Relaxed structures from a DFT study of W on an outer site of N in free-standing monolayer WSi2N4

They can include metastable forms and reference structures, such as a clean host or a free molecule. Learned potentials proposed many of the starting structures, and made any amorphous part.

A slab (N143Si72W37, net moment 3 μB), relaxed in r2SCAN+rVV10:
252
Lattice="17.354 0 0 -8.677 15.029 0 0 0 23" pbc="T T F"
N 1.446 0.835 7.436
N 4.334 0.836 7.426
N 7.227 0.836 7.413
N 10.123 0.835 7.407
N 13.019 0.836 7.413
N 15.912 0.836 7.426
N 0.001 3.336 7.426
N 2.891 3.336 7.426
N 5.782 3.339 7.413
N 8.676 3.339 7.404
N 11.57 3.339 7.404
N 14.464 3.339 7.413
N -1.445 5.842 7.413
N 1.446 5.84 7.418
N 4.337 5.842 7.413
N 7.23 5.845 7.404
N 10.123 5.845 7.401
N 13.016 5.845 7.404
N 0 8.348 7.412
N 2.892 8.348 7.412
N -2.892 8.35 7.407
N 5.784 8.35 7.407
N 8.677 8.351 7.404
N 11.569 8.351 7.404
N -4.341 10.857 7.413
N -1.448 10.856 7.412
N 1.446 10.855 7.412
N 4.34 10.856 7.412
N 7.233 10.857 7.413
N 10.123 10.857 7.413
N -5.788 13.363 7.426
N -2.896 13.362 7.418
N -0.002 13.36 7.412
N 2.894 13.36 7.412
N 5.788 13.362 7.418
N 8.68 13.363 7.426
Si 0.001 1.67 7.928
Si 2.891 1.67 7.928
Si 5.782 1.671 7.911
Si 8.676 1.67 7.9
Si 11.57 1.67 7.9
Si 14.464 1.671 7.911
Si -1.445 4.173 7.911
Si 1.446 4.172 7.918
Si 4.337 4.173 7.911
Si 7.23 4.175 7.898
Si 10.123 4.175 7.895
Si 13.016 4.175 7.898
Si -2.892 6.679 7.9
Si 0 6.678 7.907
Si 2.892 6.678 7.907
Si 5.784 6.679 7.9
Si 8.677 6.68 7.895
Si 11.569 6.68 7.895
Si -4.339 9.185 7.9
Si -1.446 9.185 7.903
Si 1.446 9.184 7.905
Si 4.338 9.185 7.903
Si 7.231 9.185 7.9
Si 10.123 9.185 7.898
Si -5.786 11.691 7.911
Si -2.894 11.691 7.907
Si -0.001 11.69 7.905
Si 2.893 11.69 7.905
Si 5.786 11.691 7.907
Si 8.678 11.691 7.911
Si -7.231 14.196 7.928
Si -4.341 14.196 7.918
Si -1.448 14.195 7.907
Si 1.446 14.195 7.903
Si 4.34 14.195 7.907
Si 7.233 14.196 7.918
N 5.779 1.672 9.645
N 8.677 1.67 9.634
N 11.57 1.67 9.634
N 14.467 1.672 9.645
N -1.445 4.17 9.645
N 4.337 4.17 9.645
N 7.231 4.175 9.632
N 10.123 4.175 9.629
N 13.015 4.175 9.632
N -2.892 6.68 9.634
N 0 6.678 9.641
N 2.892 6.678 9.641
N 5.784 6.68 9.634
N 8.677 6.68 9.629
N 11.569 6.68 9.629
N -4.338 9.185 9.634
N -1.446 9.185 9.637
N 1.446 9.184 9.639
N 4.338 9.185 9.637
N 7.23 9.185 9.634
N 10.123 9.185 9.632
N -5.789 11.693 9.645
N -2.894 11.691 9.641
N -0.001 11.69 9.639
N 2.893 11.69 9.639
N 5.786 11.691 9.641
N 8.681 11.693 9.645
N -1.448 14.195 9.641
N 1.446 14.194 9.637
N 4.34 14.195 9.641
N 0.003 1.669 9.664
N 2.889 1.669 9.665
N 1.446 4.17 9.652
N -7.231 14.198 9.664
N -4.343 14.197 9.652
N 7.235 14.197 9.652
W 0 0.001 10.917
W 2.892 0.001 10.917
W 5.785 0.002 10.895
W 8.677 0.001 10.887
W 11.569 0.001 10.887
W 14.461 0.002 10.895
W -1.446 2.505 10.907
W 1.446 2.505 10.917
W 4.338 2.505 10.907
W 7.233 2.507 10.885
W 10.123 2.506 10.881
W 13.013 2.507 10.885
W -0.002 5.01 10.895
W 2.894 5.01 10.895
W 5.787 5.011 10.885
W 8.678 5.011 10.88
W 11.568 5.011 10.88
W 14.459 5.011 10.885
W -4.34 7.514 10.881
W -1.447 7.515 10.887
W 1.446 7.515 10.891
W 4.339 7.515 10.887
W 7.232 7.514 10.881
W 10.123 7.513 10.88
W -2.893 10.019 10.887
W 0 10.02 10.889
W 2.892 10.02 10.889
W 5.785 10.019 10.887
W 8.677 10.017 10.885
W 11.569 10.017 10.885
W -7.231 12.525 10.907
W -4.339 12.523 10.895
W -1.447 12.525 10.891
W 1.446 12.525 10.889
W 4.339 12.525 10.891
W 7.231 12.523 10.895
N 5.797 1.675 12.141
N 8.681 1.673 12.134
N 11.565 1.673 12.134
N 14.449 1.675 12.141
N -1.457 4.184 12.141
N 1.446 4.183 12.148
N 4.348 4.184 12.141
N 7.236 4.178 12.133
N 10.123 4.177 12.131
N 13.01 4.178 12.134
N -2.897 6.682 12.134
N -0.002 6.682 12.142
N 2.894 6.682 12.142
N 5.789 6.682 12.134
N 8.678 6.679 12.13
N 11.568 6.679 12.13
N -4.339 9.18 12.134
N -1.447 9.184 12.138
N 1.446 9.185 12.14
N 4.339 9.184 12.138
N 7.231 9.18 12.134
N 10.123 9.179 12.133
N -5.782 11.676 12.141
N -2.892 11.686 12.142
N 0 11.689 12.14
N 2.892 11.689 12.14
N 5.784 11.686 12.142
N 8.674 11.676 12.141
N -4.332 14.191 12.149
N -1.443 14.195 12.142
N 1.446 14.195 12.139
N 4.335 14.195 12.142
N 7.224 14.191 12.148
N 0.01 1.664 12.182
N 2.882 1.664 12.182
N -7.231 14.206 12.181
Si -0.025 1.685 13.93
Si 2.917 1.685 13.93
Si 5.816 1.675 13.873
Si 8.686 1.672 13.867
Si 11.56 1.672 13.867
Si 14.43 1.675 13.873
Si -1.467 4.2 13.873
Si 1.446 4.191 13.881
Si 4.359 4.2 13.873
Si 7.239 4.18 13.867
Si 10.123 4.177 13.864
Si 13.007 4.18 13.867
Si -2.899 6.687 13.867
Si -0.003 6.687 13.876
Si 2.895 6.687 13.876
Si 5.791 6.687 13.867
Si 8.679 6.679 13.864
Si 11.567 6.679 13.864
Si -4.336 9.176 13.867
Si -1.446 9.185 13.872
Si 1.446 9.187 13.874
Si 4.338 9.185 13.872
Si 7.228 9.175 13.867
Si 10.123 9.175 13.867
Si -5.773 11.659 13.873
Si -2.888 11.684 13.876
Si 0.002 11.689 13.874
Si 2.89 11.689 13.874
Si 5.78 11.684 13.876
Si 8.665 11.659 13.873
Si -7.231 14.165 13.928
Si -4.325 14.187 13.881
Si -1.439 14.193 13.876
Si 1.446 14.194 13.872
Si 4.331 14.193 13.876
Si 7.217 14.187 13.881
N 4.405 0.827 14.372
N 7.254 0.835 14.369
N 10.123 0.835 14.365
N 12.992 0.835 14.369
N 15.842 0.828 14.372
N 5.799 3.348 14.366
N 8.682 3.342 14.361
N 11.564 3.342 14.361
N 14.447 3.348 14.366
N -0.027 3.401 14.371
N 2.919 3.402 14.371
N 7.235 5.848 14.361
N 10.123 5.845 14.359
N 13.011 5.848 14.361
N -1.458 5.865 14.369
N 1.446 5.863 14.373
N 4.35 5.866 14.369
N 8.676 8.344 14.361
N 11.57 8.344 14.361
N -2.892 8.35 14.365
N 0 8.355 14.369
N 2.892 8.355 14.369
N 5.784 8.35 14.365
N -4.327 10.834 14.369
N 7.219 10.834 14.369
N 10.123 10.838 14.366
N -1.442 10.852 14.369
N 1.446 10.855 14.369
N 4.334 10.852 14.369
N -5.745 13.306 14.372
N 8.637 13.306 14.372
N -2.877 13.351 14.373
N 0.005 13.357 14.369
N 2.887 13.357 14.369
N 5.769 13.351 14.373
W 1.446 0.834 15.599

A slab (N143Si72W37, net moment 1 μB), relaxed in r2SCAN+rVV10:
252
Lattice="17.354 0 0 -8.677 15.029 0 0 0 23" pbc="T T F"
N 1.446 0.836 7.434
N 4.335 0.836 7.424
N 7.228 0.836 7.413
N 10.123 0.835 7.407
N 13.019 0.836 7.413
N 15.912 0.836 7.425
N 0.001 3.336 7.425
N 2.891 3.336 7.425
N 5.782 3.339 7.412
N 8.676 3.339 7.404
N 11.57 3.339 7.404
N 14.464 3.339 7.412
N -1.445 5.842 7.413
N 1.446 5.841 7.417
N 4.337 5.842 7.413
N 7.23 5.844 7.404
N 10.123 5.845 7.402
N 13.016 5.844 7.404
N -2.892 8.35 7.407
N 0 8.348 7.411
N 2.892 8.348 7.412
N 5.784 8.35 7.407
N 8.677 8.351 7.404
N 11.57 8.351 7.404
N -4.34 10.857 7.412
N -1.447 10.856 7.411
N 1.446 10.855 7.412
N 4.34 10.856 7.412
N 7.233 10.857 7.412
N 10.123 10.857 7.411
N -5.787 13.363 7.423
N -2.896 13.362 7.416
N -0.001 13.36 7.412
N 2.894 13.36 7.412
N 5.788 13.362 7.417
N 8.68 13.362 7.424
Si 0.001 1.67 7.927
Si 2.891 1.67 7.927
Si 5.782 1.671 7.909
Si 8.676 1.67 7.9
Si 11.57 1.67 7.9
Si 14.464 1.671 7.91
Si -1.445 4.173 7.91
Si 1.446 4.172 7.917
Si 4.338 4.173 7.91
Si 7.23 4.175 7.899
Si 10.123 4.175 7.895
Si 13.016 4.175 7.898
Si -2.892 6.679 7.899
Si 0 6.678 7.906
Si 2.892 6.678 7.906
Si 5.784 6.679 7.9
Si 8.677 6.68 7.895
Si 11.569 6.68 7.895
Si -4.339 9.185 7.899
Si -1.446 9.185 7.903
Si 1.446 9.184 7.905
Si 4.339 9.185 7.903
Si 7.231 9.185 7.9
Si 10.123 9.185 7.898
Si -5.786 11.691 7.908
Si -2.894 11.691 7.906
Si 0 11.69 7.904
Si 2.893 11.69 7.905
Si 5.786 11.691 7.906
Si 8.678 11.691 7.909
Si -7.231 14.196 7.925
Si -4.341 14.196 7.915
Si -1.448 14.195 7.906
Si 1.446 14.194 7.903
Si 4.34 14.195 7.907
Si 7.233 14.196 7.916
N 5.78 1.672 9.644
N 8.677 1.669 9.633
N 11.569 1.67 9.634
N 14.467 1.672 9.644
N -1.445 4.17 9.644
N 4.337 4.17 9.645
N 7.23 4.175 9.632
N 10.123 4.175 9.629
N 13.015 4.175 9.632
N -2.892 6.68 9.633
N 0 6.678 9.64
N 2.892 6.678 9.64
N 5.784 6.68 9.634
N 8.677 6.68 9.629
N 11.569 6.68 9.629
N -4.338 9.185 9.633
N -1.446 9.185 9.637
N 1.446 9.184 9.638
N 4.338 9.185 9.637
N 7.23 9.185 9.633
N 10.123 9.185 9.631
N -5.789 11.693 9.643
N -2.893 11.691 9.639
N 0 11.69 9.638
N 2.893 11.69 9.639
N 5.786 11.691 9.64
N 8.681 11.693 9.643
N -4.343 14.197 9.649
N -1.448 14.195 9.64
N 1.446 14.194 9.637
N 4.34 14.195 9.64
N 0.002 1.669 9.663
N 2.89 1.669 9.663
N 1.446 4.17 9.651
N -7.231 14.198 9.662
N 7.235 14.197 9.651
W 0.001 0.001 10.915
W 2.892 0.001 10.914
W 5.786 0.001 10.893
W 8.677 0.001 10.887
W 11.569 0.001 10.887
W 14.461 0.001 10.894
W -1.445 2.505 10.906
W 1.446 2.504 10.916
W 4.337 2.505 10.906
W 7.233 2.507 10.884
W 10.123 2.506 10.881
W 13.013 2.507 10.885
W -0.002 5.01 10.894
W 2.893 5.01 10.894
W 5.787 5.011 10.885
W 8.678 5.01 10.88
W 11.568 5.011 10.88
W 14.458 5.011 10.884
W -4.34 7.514 10.881
W -1.447 7.515 10.887
W 1.446 7.515 10.89
W 4.339 7.515 10.887
W 7.232 7.514 10.881
W 10.123 7.514 10.879
W -2.893 10.019 10.887
W 0 10.02 10.888
W 2.892 10.02 10.889
W 5.785 10.019 10.887
W 8.678 10.017 10.884
W 11.569 10.017 10.884
W -7.231 12.525 10.904
W -4.339 12.523 10.893
W -1.446 12.525 10.89
W 1.446 12.525 10.889
W 4.339 12.525 10.89
W 7.231 12.523 10.893
N 5.797 1.674 12.14
N 8.681 1.673 12.134
N 11.565 1.673 12.134
N 14.449 1.675 12.14
N -1.457 4.184 12.14
N 1.446 4.182 12.147
N 4.347 4.183 12.141
N 7.236 4.178 12.134
N 10.123 4.177 12.131
N 13.01 4.178 12.133
N -2.897 6.682 12.133
N -0.002 6.682 12.141
N 2.894 6.682 12.141
N 5.789 6.681 12.134
N 8.678 6.679 12.131
N 11.568 6.679 12.13
N -4.339 9.18 12.133
N -1.447 9.184 12.138
N 1.446 9.185 12.14
N 4.339 9.184 12.138
N 7.232 9.18 12.134
N 10.123 9.179 12.133
N -5.782 11.677 12.139
N -2.891 11.687 12.14
N 0 11.689 12.14
N 2.892 11.689 12.14
N 5.784 11.687 12.141
N 8.675 11.678 12.14
N -4.332 14.19 12.145
N -1.443 14.195 12.141
N 1.446 14.195 12.138
N 4.335 14.195 12.141
N 7.225 14.19 12.146
N 0.01 1.664 12.181
N 2.882 1.664 12.181
N -7.23 14.206 12.178
Si -0.024 1.685 13.931
Si 2.914 1.68 13.93
Si 5.816 1.674 13.871
Si 8.686 1.672 13.867
Si 11.559 1.672 13.867
Si 14.429 1.676 13.872
Si -1.467 4.201 13.872
Si 1.445 4.191 13.88
Si 4.357 4.198 13.873
Si 7.239 4.179 13.867
Si 10.123 4.177 13.864
Si 13.006 4.18 13.867
Si -2.899 6.687 13.867
Si -0.003 6.687 13.876
Si 2.895 6.686 13.876
Si 5.79 6.686 13.868
Si 8.678 6.679 13.864
Si 11.567 6.679 13.863
Si -4.335 9.176 13.867
Si -1.445 9.185 13.872
Si 1.446 9.186 13.874
Si 4.338 9.185 13.872
Si 7.228 9.176 13.867
Si 10.123 9.176 13.866
Si -5.772 11.66 13.871
Si -2.887 11.683 13.875
Si 0.002 11.688 13.874
Si 2.891 11.688 13.874
Si 5.781 11.684 13.875
Si 8.666 11.662 13.873
Si -7.228 14.169 13.923
Si -4.324 14.185 13.878
Si -1.438 14.193 13.875
Si 1.446 14.193 13.872
Si 4.331 14.193 13.876
Si 7.217 14.189 13.879
N 4.403 0.826 14.368
N 7.254 0.835 14.368
N 10.123 0.834 14.365
N 12.992 0.835 14.368
N 15.841 0.828 14.367
N 5.798 3.347 14.365
N 8.682 3.342 14.361
N 11.564 3.342 14.361
N 14.447 3.349 14.365
N -0.027 3.403 14.369
N 2.915 3.397 14.371
N 7.235 5.848 14.361
N 10.123 5.845 14.359
N 13.01 5.849 14.361
N -1.459 5.866 14.368
N 1.446 5.862 14.372
N 4.349 5.864 14.368
N 8.676 8.344 14.361
N 11.57 8.345 14.361
N -2.892 8.35 14.364
N 0 8.355 14.368
N 2.893 8.355 14.368
N 5.784 8.35 14.365
N -4.327 10.835 14.368
N 7.22 10.835 14.368
N 10.124 10.84 14.364
N -1.441 10.852 14.368
N 1.446 10.854 14.368
N 4.335 10.852 14.368
N -5.745 13.307 14.368
N 8.64 13.312 14.371
N -2.877 13.35 14.372
N 0.005 13.357 14.368
N 2.888 13.357 14.369
N 5.771 13.351 14.372
W 1.437 0.832 15.598

A slab (N143Si72W37, net moment 3 μB), relaxed in HSE06:
252
Lattice="17.3367 0 0 -8.6683 15.014 0 0 0 23" pbc="T T F"
N 1.445 0.834 7.443
N 4.33 0.835 7.432
N 7.22 0.835 7.42
N 10.113 0.834 7.414
N 13.006 0.835 7.42
N 15.896 0.835 7.433
N 0.001 3.332 7.433
N 2.888 3.332 7.432
N 5.776 3.335 7.419
N 8.667 3.336 7.41
N 11.559 3.336 7.41
N 14.449 3.335 7.419
N -1.443 5.836 7.42
N 1.445 5.834 7.424
N 4.333 5.836 7.42
N 7.222 5.838 7.41
N 10.113 5.839 7.407
N 13.004 5.838 7.41
N -2.889 8.341 7.413
N 0 8.339 7.418
N 2.889 8.339 7.418
N 5.778 8.341 7.413
N 8.668 8.342 7.41
N 11.558 8.342 7.41
N -4.336 10.846 7.419
N -1.446 10.845 7.418
N 1.445 10.844 7.418
N 4.335 10.845 7.418
N 7.226 10.846 7.419
N 10.113 10.846 7.419
N -5.782 13.349 7.432
N -2.893 13.348 7.424
N -0.002 13.347 7.418
N 2.891 13.347 7.418
N 5.783 13.348 7.424
N 8.671 13.349 7.432
Si 0.001 1.668 7.935
Si 2.888 1.668 7.935
Si 5.776 1.669 7.917
Si 8.668 1.668 7.906
Si 11.558 1.668 7.907
Si 14.45 1.669 7.918
Si -1.444 4.168 7.918
Si 1.445 4.168 7.925
Si 4.333 4.168 7.917
Si 7.223 4.17 7.905
Si 10.113 4.17 7.901
Si 13.003 4.17 7.905
Si -2.889 6.672 7.906
Si 0 6.671 7.913
Si 2.889 6.671 7.913
Si 5.778 6.672 7.906
Si 8.668 6.673 7.901
Si 11.558 6.673 7.901
Si -4.334 9.176 7.906
Si -1.445 9.175 7.909
Si 1.445 9.175 7.911
Si 4.334 9.175 7.909
Si 7.224 9.176 7.906
Si 10.113 9.176 7.904
Si -5.78 11.68 7.917
Si -2.891 11.679 7.913
Si -0.001 11.678 7.911
Si 2.89 11.678 7.911
Si 5.78 11.679 7.913
Si 8.67 11.679 7.917
Si -7.224 14.181 7.935
Si -4.337 14.182 7.924
Si -1.447 14.181 7.913
Si 1.445 14.18 7.91
Si 4.336 14.181 7.914
Si 7.226 14.182 7.925
N 8.668 1.668 9.64
N 11.558 1.668 9.64
N 7.223 4.17 9.638
N 10.113 4.17 9.635
N 13.002 4.17 9.638
N -2.889 6.673 9.639
N 0 6.671 9.647
N 2.889 6.671 9.647
N 5.778 6.673 9.639
N 8.668 6.673 9.634
N 11.558 6.673 9.634
N -4.334 9.176 9.639
N -1.444 9.175 9.643
N 1.445 9.175 9.645
N 4.334 9.175 9.643
N 7.223 9.176 9.639
N 10.113 9.175 9.637
N -2.891 11.679 9.646
N -0.001 11.678 9.645
N 2.89 11.678 9.645
N 5.78 11.679 9.647
N -1.447 14.18 9.647
N 1.445 14.18 9.643
N 4.336 14.181 9.647
N 0.003 1.666 9.671
N 2.887 1.667 9.671
N 5.773 1.67 9.651
N 14.453 1.67 9.652
N -1.444 4.165 9.652
N 1.445 4.165 9.659
N 4.333 4.165 9.651
N -5.783 11.681 9.651
N 8.672 11.681 9.651
N -7.224 14.183 9.671
N -4.339 14.183 9.658
N 7.228 14.183 9.658
W 0.001 0 10.915
W 2.889 0.001 10.914
W 5.78 0.001 10.892
W 8.669 0.001 10.885
W 11.557 0.001 10.885
W 14.446 0.001 10.893
W -1.444 2.502 10.906
W 1.445 2.502 10.915
W 4.333 2.502 10.905
W 7.226 2.504 10.882
W 10.113 2.504 10.879
W 13 2.504 10.883
W -0.002 5.005 10.893
W 2.891 5.005 10.893
W 5.782 5.006 10.882
W 8.669 5.005 10.877
W 11.557 5.005 10.877
W 14.444 5.006 10.882
W -4.335 7.506 10.878
W -1.446 7.507 10.885
W 1.445 7.507 10.888
W 4.335 7.507 10.885
W 7.225 7.506 10.878
W 10.113 7.506 10.877
W -2.89 10.009 10.884
W 0 10.009 10.886
W 2.889 10.009 10.886
W 5.779 10.009 10.884
W 8.669 10.006 10.882
W 11.557 10.006 10.882
W -7.224 12.512 10.904
W -4.335 12.51 10.892
W -1.445 12.512 10.888
W 1.445 12.512 10.886
W 4.334 12.512 10.888
W 7.224 12.51 10.892
N 5.792 1.672 12.13
N 8.672 1.671 12.123
N 11.554 1.671 12.123
N 14.434 1.673 12.131
N -1.455 4.18 12.131
N 1.445 4.178 12.138
N 4.344 4.179 12.13
N 7.229 4.173 12.122
N 10.113 4.172 12.12
N 12.997 4.174 12.123
N -2.894 6.675 12.123
N -0.002 6.676 12.131
N 2.891 6.675 12.131
N 5.783 6.675 12.123
N 8.67 6.672 12.119
N 11.556 6.672 12.119
N -4.335 9.171 12.123
N -1.446 9.175 12.127
N 1.445 9.176 12.129
N 4.335 9.175 12.127
N 7.224 9.17 12.122
N 10.113 9.169 12.122
N -5.776 11.665 12.13
N -2.889 11.675 12.13
N 0 11.677 12.129
N 2.889 11.677 12.129
N 5.778 11.675 12.13
N 8.666 11.664 12.13
N -4.328 14.176 12.137
N -1.442 14.181 12.131
N 1.445 14.181 12.128
N 4.331 14.181 12.131
N 7.217 14.176 12.138
N 0.01 1.662 12.172
N 2.879 1.662 12.172
N -7.223 14.191 12.171
Si -0.026 1.684 13.919
Si 2.915 1.683 13.919
Si 5.811 1.673 13.861
Si 8.678 1.67 13.856
Si 11.548 1.67 13.856
Si 14.415 1.673 13.862
Si -1.465 4.196 13.862
Si 1.445 4.185 13.871
Si 4.354 4.196 13.861
Si 7.232 4.175 13.855
Si 10.113 4.173 13.852
Si 12.994 4.175 13.856
Si -2.896 6.68 13.856
Si -0.003 6.68 13.865
Si 2.892 6.68 13.864
Si 5.785 6.68 13.855
Si 8.67 6.672 13.852
Si 11.556 6.672 13.852
Si -4.331 9.166 13.855
Si -1.444 9.176 13.86
Si 1.445 9.177 13.862
Si 4.333 9.176 13.86
Si 7.22 9.166 13.855
Si 10.113 9.166 13.855
Si -5.767 11.647 13.86
Si 8.657 11.648 13.861
Si -2.885 11.672 13.864
Si 0.002 11.677 13.862
Si 2.888 11.677 13.862
Si 5.774 11.672 13.864
Si -7.223 14.15 13.916
Si -4.322 14.172 13.869
Si -1.438 14.179 13.864
Si 1.445 14.179 13.861
Si 4.327 14.179 13.865
Si 7.211 14.173 13.871
N 8.673 3.339 14.35
N 7.228 5.842 14.349
N 10.113 5.839 14.348
N 12.998 5.842 14.35
N 8.668 8.336 14.349
N 11.558 8.336 14.349
N 4.4 0.827 14.362
N 7.247 0.834 14.357
N 10.113 0.833 14.354
N 12.979 0.834 14.358
N 15.826 0.828 14.363
N 5.793 3.344 14.354
N 11.553 3.339 14.35
N 14.433 3.345 14.355
N -0.027 3.397 14.362
N 2.916 3.397 14.362
N -1.457 5.859 14.358
N 1.445 5.856 14.362
N 4.346 5.859 14.357
N -2.889 8.342 14.353
N 0 8.346 14.357
N 2.89 8.346 14.357
N 5.778 8.342 14.353
N -4.322 10.823 14.357
N -1.44 10.841 14.357
N 1.445 10.844 14.357
N 4.33 10.841 14.357
N 7.212 10.823 14.357
N 10.113 10.827 14.354
N -5.74 13.292 14.362
N -2.875 13.337 14.361
N 0.004 13.343 14.357
N 2.885 13.343 14.358
N 5.764 13.338 14.362
N 8.63 13.293 14.362
W 1.444 0.831 15.593

A slab (N143Si72W37, charge -1, net moment 2 μB), relaxed in r2SCAN+rVV10:
252
Lattice="17.354 0 0 -8.677 15.029 0 0 0 23" pbc="T T F"
N 8.676 3.339 7.349
N 11.57 3.339 7.349
N 7.229 5.845 7.349
N 10.123 5.845 7.345
N 13.017 5.845 7.349
N 8.676 8.351 7.349
N 11.57 8.351 7.349
N 1.446 0.835 7.393
N 4.332 0.836 7.38
N 7.226 0.836 7.361
N 10.123 0.834 7.353
N 13.02 0.836 7.361
N 15.914 0.836 7.379
N 0.002 3.334 7.379
N 2.89 3.334 7.379
N 5.781 3.338 7.361
N 14.465 3.338 7.361
N -1.444 5.841 7.361
N 1.446 5.838 7.368
N 4.336 5.841 7.361
N 0 8.348 7.359
N 2.892 8.348 7.359
N -2.892 8.35 7.353
N 5.784 8.35 7.353
N -4.341 10.858 7.361
N -1.448 10.856 7.359
N 1.446 10.855 7.359
N 4.34 10.856 7.359
N 7.233 10.858 7.361
N 10.123 10.859 7.361
N -5.789 13.364 7.38
N -2.898 13.363 7.368
N -0.002 13.36 7.359
N 2.894 13.36 7.359
N 5.79 13.363 7.368
N 8.681 13.364 7.379
Si 10.123 4.174 7.846
Si 8.676 6.68 7.846
Si 11.57 6.68 7.846
Si 0.002 1.669 7.896
Si 2.89 1.669 7.896
Si 5.78 1.67 7.869
Si 8.675 1.67 7.853
Si 11.571 1.67 7.853
Si 14.466 1.67 7.869
Si -1.444 4.172 7.869
Si 1.446 4.17 7.881
Si 4.336 4.172 7.869
Si 7.229 4.174 7.851
Si 13.017 4.174 7.851
Si -2.891 6.679 7.853
Si 0.001 6.677 7.863
Si 2.891 6.677 7.863
Si 5.783 6.679 7.853
Si -4.339 9.186 7.853
Si -1.446 9.185 7.857
Si 1.446 9.184 7.859
Si 4.338 9.185 7.857
Si 7.231 9.186 7.853
Si 10.123 9.187 7.851
Si -5.787 11.693 7.869
Si -2.895 11.692 7.863
Si -0.001 11.69 7.859
Si 2.893 11.69 7.859
Si 5.787 11.692 7.863
Si 8.679 11.693 7.869
Si -7.231 14.197 7.896
Si -4.343 14.197 7.881
Si -1.449 14.195 7.863
Si 1.446 14.194 7.857
Si 4.341 14.195 7.863
Si 7.235 14.197 7.881
N 0.005 1.667 9.627
N 2.887 1.667 9.627
N 5.778 1.671 9.599
N 8.677 1.669 9.583
N 11.569 1.669 9.583
N 14.468 1.671 9.598
N -1.444 4.169 9.598
N 1.446 4.167 9.61
N 4.336 4.169 9.598
N 7.231 4.175 9.58
N 10.123 4.175 9.576
N 13.015 4.175 9.58
N -2.891 6.68 9.583
N 0.001 6.678 9.593
N 2.891 6.678 9.593
N 5.783 6.68 9.583
N 8.677 6.68 9.576
N 11.569 6.68 9.576
N -4.338 9.186 9.583
N -1.446 9.185 9.587
N 1.446 9.184 9.59
N 4.338 9.185 9.587
N 7.23 9.186 9.583
N 10.123 9.185 9.58
N -5.789 11.695 9.599
N -2.894 11.691 9.593
N -0.001 11.69 9.59
N 2.893 11.69 9.59
N 5.786 11.691 9.593
N 8.681 11.695 9.598
N -7.231 14.201 9.627
N -4.345 14.198 9.61
N -1.448 14.195 9.593
N 1.446 14.194 9.587
N 4.34 14.195 9.593
N 7.237 14.198 9.61
W 5.785 0.002 10.85
W 8.677 0.001 10.838
W 11.569 0.001 10.838
W 14.461 0.002 10.85
W 7.233 2.507 10.835
W 10.123 2.506 10.83
W 13.013 2.507 10.835
W -0.001 5.01 10.85
W 2.893 5.01 10.85
W 5.787 5.011 10.835
W 8.678 5.011 10.828
W 11.568 5.011 10.828
W 14.459 5.011 10.835
W -4.34 7.514 10.83
W -1.447 7.515 10.838
W 1.446 7.514 10.843
W 4.339 7.515 10.838
W 7.232 7.514 10.83
W 10.123 7.513 10.828
W -2.893 10.019 10.838
W 0 10.02 10.84
W 2.892 10.02 10.84
W 5.785 10.019 10.838
W 8.678 10.017 10.835
W 11.568 10.017 10.835
W -4.34 12.524 10.85
W -1.447 12.525 10.843
W 1.446 12.525 10.84
W 4.339 12.525 10.843
W 7.232 12.524 10.85
W 0.003 0.002 10.886
W 2.889 0.003 10.886
W -1.443 2.503 10.866
W 1.446 2.501 10.886
W 4.335 2.503 10.866
W -7.231 12.529 10.866
N 5.802 1.677 12.092
N 8.682 1.674 12.083
N 11.564 1.674 12.083
N 14.445 1.676 12.091
N -1.46 4.187 12.091
N 1.446 4.188 12.104
N 4.352 4.187 12.092
N 7.237 4.179 12.082
N 10.123 4.177 12.078
N 13.009 4.179 12.082
N -2.898 6.682 12.083
N -0.003 6.684 12.094
N 2.895 6.684 12.094
N 5.79 6.682 12.083
N 8.679 6.679 12.078
N 11.567 6.679 12.078
N -4.34 9.179 12.083
N -1.447 9.184 12.089
N 1.446 9.186 12.092
N 4.339 9.184 12.089
N 7.232 9.179 12.083
N 10.123 9.177 12.082
N -5.782 11.672 12.092
N -2.89 11.685 12.094
N 0.001 11.689 12.092
N 2.891 11.689 12.092
N 5.782 11.685 12.094
N 8.674 11.672 12.092
N -4.328 14.188 12.104
N -1.441 14.195 12.094
N 1.446 14.196 12.09
N 4.333 14.195 12.094
N 7.22 14.188 12.104
N 0.006 1.667 12.154
N 2.886 1.667 12.154
N -7.231 14.202 12.153
Si 5.807 1.672 13.826
Si 8.684 1.672 13.817
Si 11.562 1.672 13.817
Si 14.439 1.672 13.825
Si -1.459 4.193 13.825
Si 1.446 4.184 13.844
Si 4.351 4.194 13.826
Si 7.236 4.178 13.816
Si 10.123 4.177 13.811
Si 13.01 4.178 13.816
Si -2.898 6.686 13.817
Si -0.002 6.684 13.829
Si 2.894 6.684 13.83
Si 5.79 6.686 13.817
Si 8.679 6.679 13.811
Si 11.568 6.679 13.811
Si -4.336 9.178 13.817
Si -1.446 9.185 13.823
Si 1.446 9.186 13.826
Si 4.338 9.185 13.823
Si 7.228 9.177 13.817
Si 10.123 9.179 13.816
Si -5.775 11.669 13.826
Si -2.89 11.686 13.83
Si 0.001 11.689 13.826
Si 2.891 11.689 13.826
Si 5.782 11.686 13.83
Si 8.667 11.669 13.825
Si -4.331 14.19 13.844
Si -1.442 14.194 13.83
Si 1.446 14.194 13.823
Si 4.334 14.194 13.83
Si 7.223 14.19 13.843
Si 0.016 1.661 13.941
Si 2.877 1.662 13.942
Si -7.231 14.212 13.94
N 4.412 0.825 14.319
N 7.256 0.837 14.32
N 10.123 0.835 14.316
N 12.99 0.837 14.32
N 15.835 0.825 14.319
N 5.8 3.349 14.316
N 8.683 3.343 14.311
N 11.564 3.343 14.311
N 14.446 3.349 14.315
N -0.028 3.408 14.318
N 2.92 3.409 14.319
N 7.236 5.848 14.311
N 10.123 5.845 14.309
N 13.01 5.848 14.311
N -1.46 5.866 14.32
N 1.446 5.867 14.327
N 4.352 5.866 14.32
N -2.893 8.35 14.316
N 5.785 8.35 14.316
N 8.677 8.343 14.311
N 11.569 8.343 14.311
N -0.001 8.356 14.322
N 2.893 8.356 14.322
N -4.327 10.832 14.32
N 7.219 10.832 14.32
N 10.123 10.837 14.315
N -1.442 10.851 14.322
N 1.446 10.855 14.322
N 4.334 10.851 14.322
N -5.74 13.301 14.319
N -2.874 13.349 14.327
N 5.766 13.349 14.327
N 8.632 13.301 14.319
N 0.005 13.357 14.322
N 2.887 13.357 14.322
W 1.446 0.834 15.655
